Relaxed point defects in Mg3Zn2O5 (C2/m)

Each is one defect in a periodic cell, named by the atoms that it adds and removes. Nearby atoms may have rearranged, and its site needn't be the most stable one. Unless it was free, the lattice is the bulk crystal's, which may come from another functional.

Cr in place of one Mg atom (CrMg23O40Zn16, charge +4, atomic moments summing to 1.9 μB), loosely relaxed in r2SCAN:
80
Lattice="3.6093 -5.9864 -6.3719 -3.6093 -5.9864 6.3719 -9.9272 0 -0.0002" pbc="T T T"
O -2.724 -5.992 -5.756
Mg 0.912 -5.992 -5.078
O -5.49 -5.985 -4.736
O -0.397 -7.495 -4.492
O -0.393 -4.49 -4.487
Zn -6.754 -7.531 -3.774
Zn -1.781 -5.991 -3.84
Zn -6.749 -4.455 -3.778
O -3.181 -7.465 -3.191
O -8.055 -5.985 -3.228
O -3.179 -4.519 -3.19
Zn -4.519 -8.985 -2.536
Zn 0.426 -7.48 -2.54
Zn 0.422 -4.499 -2.537
Zn -4.513 -2.988 -2.538
Zn -4.476 -5.984 -2.431
O -0.93 -9.019 -1.887
O -5.865 -7.463 -1.903
O -0.927 -5.986 -1.891
O -5.866 -4.506 -1.905
O -0.924 -2.953 -1.887
Mg -2.315 -10.458 -1.297
Mg -7.215 -8.949 -1.305
Mg -2.278 -7.487 -1.279
Mg -7.241 -5.99 -1.289
Mg -2.277 -4.489 -1.281
Mg -7.214 -3.027 -1.3
Mg -2.316 -1.519 -1.3
O -8.667 -10.584 -0.584
O -3.595 -8.989 -0.606
O -8.573 -7.506 -0.64
O -3.584 -5.99 -0.587
O -8.575 -4.47 -0.645
O -3.593 -2.988 -0.608
O -8.663 -1.396 -0.586
Mg -4.966 -10.479 -0.007
Mg 0.002 -8.961 -0.005
Mg -4.965 -7.487 -0.006
Mg 0.001 -5.989 -0.006
Mg -4.962 -4.49 -0.004
Mg -0.002 -3.015 -0.005
Mg -4.96 -1.498 -0.006
O -1.261 -10.585 0.573
O -6.333 -8.99 0.597
O -1.352 -7.506 0.633
O -6.341 -5.988 0.577
O -1.352 -4.472 0.628
O -6.332 -2.987 0.596
O -1.259 -1.39 0.573
Mg -7.61 -10.459 1.289
Mg -2.712 -8.951 1.289
Mg -7.649 -7.488 1.269
Mg -2.685 -5.986 1.278
Mg -7.647 -4.491 1.267
Mg -2.711 -3.029 1.293
Mg -7.611 -1.518 1.286
O -9.002 -9.025 1.875
O -4.059 -7.471 1.895
O -8.999 -5.992 1.877
O -4.061 -4.514 1.894
O -8.996 -2.958 1.875
Zn -5.45 -5.993 2.421
Zn -5.413 -8.99 2.526
Zn -10.348 -7.479 2.524
Zn -10.351 -4.499 2.527
Zn -5.408 -2.993 2.524
O -1.803 -8.983 3.18
O -6.746 -7.459 3.178
O -1.867 -5.992 3.215
O -6.745 -4.513 3.179
O -1.803 -2.995 3.18
Zn -3.175 -7.522 3.768
Zn -8.145 -5.988 3.825
Zn -3.17 -4.447 3.764
O -9.533 -7.487 4.475
O -9.528 -4.483 4.479
O -4.435 -5.992 4.722
Mg -10.839 -5.985 5.067
O -7.202 -5.985 5.742
Cr -3.608 -5.99 6.366

Cr in place of one Mg atom (CrMg23O40Zn16, atomic moments summing to 3.5 μB), loosely relaxed in r2SCAN:
80
Lattice="3.6093 -5.9864 -6.3719 -3.6093 -5.9864 6.3719 -9.9272 0 -0.0002" pbc="T T T"
O -2.706 -5.988 -5.757
Mg 0.929 -5.987 -5.097
O -0.405 -7.481 -4.506
O -0.406 -4.495 -4.505
O -5.298 -5.987 -4.336
Zn -6.728 -7.473 -3.821
Zn -1.775 -5.988 -3.831
Zn -6.728 -4.504 -3.821
O -3.118 -7.503 -3.18
O -8.111 -5.988 -3.194
O -3.119 -4.474 -3.179
Zn -4.531 -8.979 -2.542
Zn 0.438 -7.49 -2.549
Zn -4.492 -5.988 -2.489
Zn 0.438 -4.489 -2.548
Zn -4.532 -3.002 -2.542
O -0.927 -8.994 -1.88
O -5.897 -7.499 -1.857
O -0.922 -5.989 -1.876
O -5.898 -4.478 -1.854
O -0.925 -2.985 -1.879
Mg -2.293 -10.488 -1.319
Mg -7.241 -8.979 -1.291
Mg -2.269 -7.494 -1.289
Mg -7.242 -5.989 -1.289
Mg -2.269 -4.483 -1.287
Mg -7.242 -2.997 -1.289
Mg -2.292 -1.489 -1.321
O -8.569 -10.486 -0.607
O -3.6 -8.989 -0.621
O -8.57 -7.491 -0.619
O -3.598 -5.989 -0.616
O -8.569 -4.488 -0.618
O -3.598 -2.988 -0.62
O -8.566 -1.494 -0.606
Mg -4.963 -10.481 -0.006
Mg -0.001 -8.986 -0.006
Mg -4.963 -7.498 -0.005
Mg 0 -5.989 -0.006
Mg -4.962 -4.479 -0.004
Mg 0.002 -2.991 -0.005
Mg -4.964 -1.497 -0.006
O -1.36 -10.483 0.596
O -6.328 -8.99 0.607
O -1.358 -7.489 0.606
O -6.327 -5.988 0.605
O -1.356 -4.486 0.607
O -6.326 -2.989 0.61
O -1.357 -1.491 0.597
Mg -7.634 -10.488 1.309
Mg -2.684 -8.98 1.278
Mg -7.657 -7.495 1.276
Mg -2.683 -5.989 1.278
Mg -7.657 -4.483 1.277
Mg -2.685 -2.998 1.279
Mg -7.633 -1.489 1.308
O -4.027 -7.499 1.845
O -4.027 -4.479 1.847
O -9 -8.992 1.867
O -9.004 -5.989 1.863
O -8.999 -2.984 1.869
Zn -5.393 -8.977 2.528
Zn -10.364 -7.489 2.534
Zn -5.433 -5.99 2.478
Zn -10.364 -4.488 2.535
Zn -5.394 -3 2.529
O -1.804 -8.982 3.18
O -6.806 -7.504 3.167
O -1.815 -5.99 3.183
O -6.807 -4.475 3.168
O -1.803 -2.996 3.18
Zn -3.197 -7.474 3.812
Zn -8.15 -5.99 3.817
Zn -3.196 -4.505 3.812
O -4.627 -5.99 4.326
O -9.52 -7.483 4.492
O -9.521 -4.497 4.492
Mg -10.856 -5.99 5.086
O -7.22 -5.99 5.744
Cr -3.608 -5.989 6.367

Cr in place of one Mg atom (CrMg23O40Zn16, charge +1, atomic moments summing to 2.7 μB), loosely relaxed in r2SCAN:
80
Lattice="3.6093 -5.9864 -6.3719 -3.6093 -5.9864 6.3719 -9.9272 0 -0.0002" pbc="T T T"
O -2.717 -5.99 -5.763
Mg 0.917 -5.99 -5.085
O -5.408 -5.988 -4.573
O -0.408 -7.491 -4.505
O -0.407 -4.486 -4.507
Zn -6.742 -7.495 -3.807
Zn -1.781 -5.989 -3.841
Zn -6.742 -4.482 -3.808
O -3.168 -7.475 -3.188
O -8.11 -5.989 -3.201
O -3.167 -4.503 -3.189
Zn -4.525 -8.988 -2.544
Zn 0.429 -7.482 -2.544
Zn -4.501 -5.99 -2.5
Zn 0.429 -4.497 -2.545
Zn -4.524 -2.99 -2.545
O -0.934 -8.99 -1.881
O -5.883 -7.476 -1.887
O -0.934 -5.99 -1.881
O -5.881 -4.503 -1.889
O -0.934 -2.989 -1.881
Mg -2.295 -10.473 -1.302
Mg -7.235 -8.969 -1.297
Mg -2.281 -7.488 -1.286
Mg -7.246 -5.988 -1.293
Mg -2.28 -4.49 -1.287
Mg -7.233 -3.011 -1.297
Mg -2.295 -1.504 -1.3
O -8.611 -10.527 -0.598
O -3.6 -8.988 -0.61
O -8.567 -7.495 -0.625
O -3.595 -5.988 -0.603
O -8.568 -4.482 -0.625
O -3.6 -2.992 -0.611
O -8.609 -1.452 -0.597
Mg -4.965 -10.482 -0.006
Mg 0.001 -8.966 -0.006
Mg -4.962 -7.483 -0.004
Mg 0.001 -5.989 -0.006
Mg -4.963 -4.494 -0.005
Mg 0 -3.011 -0.005
Mg -4.962 -1.495 -0.006
O -1.316 -10.525 0.587
O -6.327 -8.985 0.599
O -1.359 -7.495 0.612
O -6.331 -5.989 0.592
O -1.36 -4.482 0.612
O -6.326 -2.99 0.598
O -1.315 -1.451 0.589
Mg -7.631 -10.473 1.289
Mg -2.692 -8.966 1.286
Mg -7.646 -7.487 1.276
Mg -2.68 -5.99 1.281
Mg -7.645 -4.489 1.274
Mg -2.691 -3.009 1.285
Mg -7.631 -1.505 1.291
O -8.992 -8.99 1.869
O -4.043 -7.475 1.88
O -8.992 -5.988 1.868
O -4.041 -4.502 1.878
O -8.992 -2.987 1.87
Zn -5.401 -8.988 2.531
Zn -10.355 -7.481 2.53
Zn -5.423 -5.988 2.487
Zn -10.355 -4.496 2.53
Zn -5.401 -2.991 2.531
O -1.804 -8.982 3.181
O -6.757 -7.475 3.178
O -1.816 -5.989 3.19
O -6.757 -4.502 3.177
O -1.804 -2.996 3.18
Zn -3.183 -7.495 3.8
Zn -8.145 -5.99 3.825
Zn -3.184 -4.483 3.799
O -9.519 -7.492 4.493
O -9.518 -4.487 4.492
O -4.518 -5.99 4.563
Mg -10.843 -5.988 5.073
O -7.211 -5.988 5.75
Cr -3.609 -5.989 6.367

Cr in place of one Mg atom (CrMg23O40Zn16, charge +3, atomic moments summing to 0.9 μB), loosely relaxed in r2SCAN:
80
Lattice="3.6093 -5.9864 -6.3719 -3.6093 -5.9864 6.3719 -9.9272 0 -0.0002" pbc="T T T"
O -2.729 -5.988 -5.764
Mg 0.885 -5.988 -5.163
O -0.413 -7.469 -4.497
O -5.436 -5.988 -4.451
O -0.412 -4.504 -4.496
Zn -6.725 -7.532 -3.877
Zn -1.804 -5.987 -3.864
Zn -6.724 -4.441 -3.876
O -8.121 -8.908 -3.177
O -3.178 -7.501 -3.182
O -3.179 -4.476 -3.182
O 1.799 -3.065 -3.177
O -8.054 -5.992 -2.94
Zn -4.465 -9.05 -2.568
Zn 0.356 -7.526 -2.565
Zn -4.482 -5.987 -2.556
Zn 0.357 -4.447 -2.563
Zn -4.467 -2.927 -2.568
O -0.926 -8.98 -1.865
O -0.903 -5.986 -1.894
O -0.928 -2.992 -1.866
O -6.023 -7.357 -1.817
O -6.023 -4.616 -1.815
Mg -2.277 -10.484 -1.284
Mg -7.241 -8.997 -1.283
Mg -2.292 -7.493 -1.282
Cr -7.261 -5.987 -1.291
Mg -2.29 -4.482 -1.284
Mg -7.246 -2.98 -1.284
Mg -2.278 -1.49 -1.283
O -8.571 -10.457 -0.606
O -3.623 -8.981 -0.646
O -8.486 -7.385 -0.628
O -3.618 -5.988 -0.628
O -8.494 -4.586 -0.633
O -3.627 -2.996 -0.648
O -8.574 -1.517 -0.605
Mg -4.971 -10.476 -0.009
Mg -0.031 -9.012 0.011
Mg -4.935 -7.501 0.001
Mg -0.017 -5.985 0.016
Mg -4.939 -4.474 0.001
Mg -0.032 -2.962 0.01
Mg -4.971 -1.499 -0.01
O -6.408 -5.984 0.441
O -1.375 -10.495 0.645
O -6.319 -8.959 0.6
O -1.338 -7.49 0.619
O -1.341 -4.482 0.617
O -6.319 -3.013 0.6
O -1.374 -1.478 0.645
Mg -7.632 -10.467 1.277
Mg -2.689 -8.981 1.274
Mg -7.638 -7.489 1.31
Mg -2.675 -5.987 1.284
Mg -7.638 -4.485 1.303
Mg -2.69 -2.992 1.272
Mg -7.634 -1.508 1.276
O -8.984 -8.973 1.88
O -4.032 -7.47 1.877
O -8.972 -5.987 1.87
O -4.027 -4.503 1.877
O -8.984 -3.002 1.878
Zn -5.393 -8.972 2.516
Zn -10.355 -7.462 2.538
Zn -10.355 -4.511 2.538
Zn -5.392 -3.001 2.517
Zn -5.336 -5.987 2.615
O -6.723 -7.453 3.155
O -11.731 -5.985 3.191
O -6.721 -4.521 3.151
Zn -3.171 -7.474 3.85
Zn -8.134 -5.989 3.824
Zn -3.171 -4.501 3.849
O -9.507 -7.518 4.468
O -4.528 -5.987 4.521
O -9.502 -4.457 4.47
Mg -10.857 -5.988 5.087
O -7.236 -5.987 5.724
Mg -3.616 -5.985 6.371

Cr in place of one Mg atom (CrMg23O40Zn16, charge +2, atomic moments summing to 1.8 μB), loosely relaxed in r2SCAN:
80
Lattice="3.6093 -5.9864 -6.3719 -3.6093 -5.9864 6.3719 -9.9272 0 -0.0002" pbc="T T T"
Mg -6.314 -5.987 -6.368
O -2.717 -5.987 -5.762
Mg 0.911 -5.987 -5.116
O -0.416 -7.476 -4.498
O -5.405 -5.996 -4.47
O -0.416 -4.497 -4.503
Zn -6.743 -7.508 -3.872
Zn -1.798 -5.986 -3.852
Zn -6.741 -4.467 -3.852
O -8.11 -8.952 -3.183
O -3.182 -7.5 -3.18
O -3.175 -4.472 -3.185
O 1.793 -3.021 -3.177
O -8.085 -5.991 -3.035
Zn -4.475 -9.038 -2.563
Zn 0.387 -7.51 -2.561
Zn -4.491 -5.977 -2.565
Zn 0.38 -4.463 -2.576
Zn -4.48 -2.942 -2.56
O -0.926 -8.981 -1.867
O -0.926 -5.978 -1.886
O -0.925 -2.996 -1.865
O -6.024 -7.359 -1.823
O -5.989 -4.583 -1.832
Mg -2.277 -10.484 -1.281
Mg -7.25 -8.998 -1.281
Mg -2.286 -7.488 -1.291
Cr -7.255 -5.989 -1.267
Mg -2.289 -4.485 -1.29
Mg -7.239 -2.974 -1.296
Mg -2.28 -1.489 -1.286
O -8.57 -10.462 -0.603
O -3.621 -8.975 -0.64
O -8.524 -7.415 -0.634
O -3.628 -5.992 -0.628
O -8.489 -4.592 -0.645
O -3.617 -2.994 -0.637
O -8.569 -1.52 -0.604
Mg -4.969 -10.476 -0.007
Mg -0.025 -9.005 0.013
Mg -4.951 -7.504 0.005
Mg -0.022 -5.996 0.017
Mg -4.946 -4.469 -0.003
Mg -0.025 -2.967 0.01
Mg -4.967 -1.497 -0.007
O -6.389 -5.981 0.472
O -1.369 -10.488 0.636
O -6.326 -8.968 0.606
O -1.353 -7.489 0.608
O -1.345 -4.486 0.602
O -6.329 -3.008 0.605
O -1.371 -1.486 0.629
Mg -7.642 -10.476 1.281
Mg -2.685 -8.977 1.283
Mg -7.647 -7.489 1.296
Mg -2.679 -5.987 1.284
Mg -7.641 -4.488 1.309
Mg -2.683 -2.996 1.283
Mg -7.641 -1.499 1.278
O -8.988 -8.976 1.884
O -4.039 -7.468 1.867
O -8.979 -5.986 1.874
O -4.032 -4.504 1.869
O -8.985 -3.002 1.88
Zn -5.39 -8.973 2.523
Zn -10.365 -7.474 2.538
Zn -10.362 -4.505 2.537
Zn -5.387 -2.998 2.525
Zn -5.341 -5.987 2.605
O -6.733 -7.456 3.155
O -11.73 -5.986 3.189
O -6.727 -4.518 3.158
Zn -3.163 -7.483 3.844
Zn -8.135 -5.988 3.831
Zn -3.162 -4.49 3.844
O -9.499 -7.505 4.479
O -4.525 -5.987 4.52
O -9.497 -4.458 4.481
Mg -10.855 -5.987 5.088
O -7.222 -5.986 5.744
